Relaxed structures: GaAs/Al0.5Ga0.5As0.375P0.625 on Al0.5Ga0.5P(001)

Each layer is strained to the substrate's lattice, and an alloy is one quasirandom cell.

Bulk Al0.5Ga0.5As0.375P0.625, strained in its (001) plane (8 Al, 6 As, 8 Ga and 10 P atoms), relaxed in r2SCAN+rVV10:
32
Lattice="7.7061 0 0 0 7.7061 0 0 0 11.1966" pbc="T T T"
Al 0.05 3.855 0.743
Ga 3.803 3.895 0.704
Al 3.854 7.66 0.748
Al 7.704 7.703 0.783
P 1.937 3.858 2.135
As 5.771 3.858 2.133
P 1.935 7.698 2.138
P 5.77 7.701 2.133
Al 1.935 1.932 3.506
Al 5.771 1.88 3.542
Ga 1.93 5.77 3.512
Al 5.778 5.826 3.546
P 0.009 1.924 4.89
P 3.845 1.92 4.893
P 0.009 5.787 4.886
P 3.844 5.787 4.889
Ga 3.888 3.857 6.243
Ga 7.669 3.866 6.253
Al 0.049 7.699 6.26
Ga 3.804 7.703 6.258
As 1.933 3.862 7.665
P 5.771 3.863 7.656
P 1.932 7.696 7.667
As 5.775 7.698 7.663
Ga 1.931 1.88 9.05
Al 5.777 1.971 9.053
Ga 5.735 5.738 9.091
Ga 1.969 5.825 9.087
As 0.003 1.917 10.505
As 3.851 1.914 10.508
As 0.005 5.788 10.503
P 3.847 5.788 10.504

A superlattice of the two layers (14 Al, 31 As, 34 Ga and 17 P atoms), relaxed in r2SCAN:
96
Lattice="7.706 0 0 0 7.706 0 0 0 34.2684" pbc="T T T"
Ga 0.013 0.003 0.703
Ga 0.003 3.848 0.69
Ga 3.849 3.852 0.698
Ga 3.841 7.704 0.714
As 1.924 0.001 2.18
As 5.782 0 2.157
As 1.924 3.851 2.161
As 5.782 3.852 2.154
Ga 1.925 1.931 3.629
Ga 5.78 1.926 3.618
Ga 1.924 5.775 3.625
Ga 5.781 5.779 3.617
As 3.855 1.928 5.083
As 7.703 1.928 5.085
As 3.855 5.778 5.081
As 7.704 5.777 5.085
Ga 7.705 -0.001 6.545
Ga 3.854 3.853 6.546
Ga 7.704 3.853 6.547
Ga 3.853 7.705 6.543
As 1.927 0 8.006
As 5.779 0 8.006
As 1.926 3.853 8.006
As 5.779 3.853 8.007
Ga 1.926 1.926 9.468
Ga 5.779 1.927 9.467
Ga 1.926 5.779 9.469
Ga 5.779 5.779 9.467
As 3.854 1.928 10.928
As 7.704 1.928 10.927
As 3.854 5.778 10.927
As 7.704 5.778 10.928
Ga 3.857 0 12.385
Ga 7.701 0 12.386
Ga 0 3.853 12.391
Ga 3.853 3.853 12.392
As 1.927 0.001 13.833
As 5.778 0.001 13.853
As 1.926 3.853 13.851
As 5.779 3.852 13.854
Ga 1.927 1.918 15.301
Ga 5.779 1.928 15.318
Ga 1.924 5.789 15.3
Ga 5.781 5.779 15.314
As 0.01 1.916 16.77
As 3.844 1.912 16.772
As 0.008 5.791 16.77
As 3.845 5.798 16.768
Al 0.041 3.854 18.21
Ga 3.813 3.857 18.209
Al 0.007 0 18.253
Al 3.846 0 18.261
P 1.924 0.002 19.638
P 5.782 0.003 19.619
P 1.926 3.848 19.617
As 5.782 3.851 19.63
Al 1.925 1.936 21.009
Al 5.782 1.88 21.043
Ga 1.929 5.766 20.999
Al 5.78 5.827 21.031
P 0.009 1.924 22.402
P 3.845 1.92 22.385
P 0.009 5.788 22.379
P 3.847 5.788 22.379
Ga 3.889 3.858 23.74
Ga 7.669 3.87 23.757
Al 0.048 7.696 23.763
Ga 3.804 7.703 23.754
As 1.935 3.862 25.17
P 5.77 3.865 25.159
P 1.933 7.694 25.169
As 5.774 7.698 25.166
Ga 1.932 1.877 26.557
Al 5.777 1.972 26.558
Ga 5.736 5.738 26.598
Ga 1.97 5.825 26.595
As 0.003 1.917 28.014
As 3.853 1.915 28.018
As 0.005 5.788 28.013
P 3.848 5.789 28.014
Ga 3.8 3.897 29.414
Al 0.054 3.855 29.453
Al 3.859 7.661 29.456
Al 7.699 7.703 29.492
As 5.772 3.859 30.838
P 1.936 7.697 30.838
P 1.936 3.859 30.855
P 5.769 7.698 30.853
Al 1.939 1.919 32.214
Ga 1.929 5.783 32.229
Al 5.767 1.888 32.252
Al 5.777 5.816 32.263
P 0.01 1.919 33.587
P 3.843 1.917 33.61
P 0.009 5.785 33.607
P 3.844 5.786 33.613
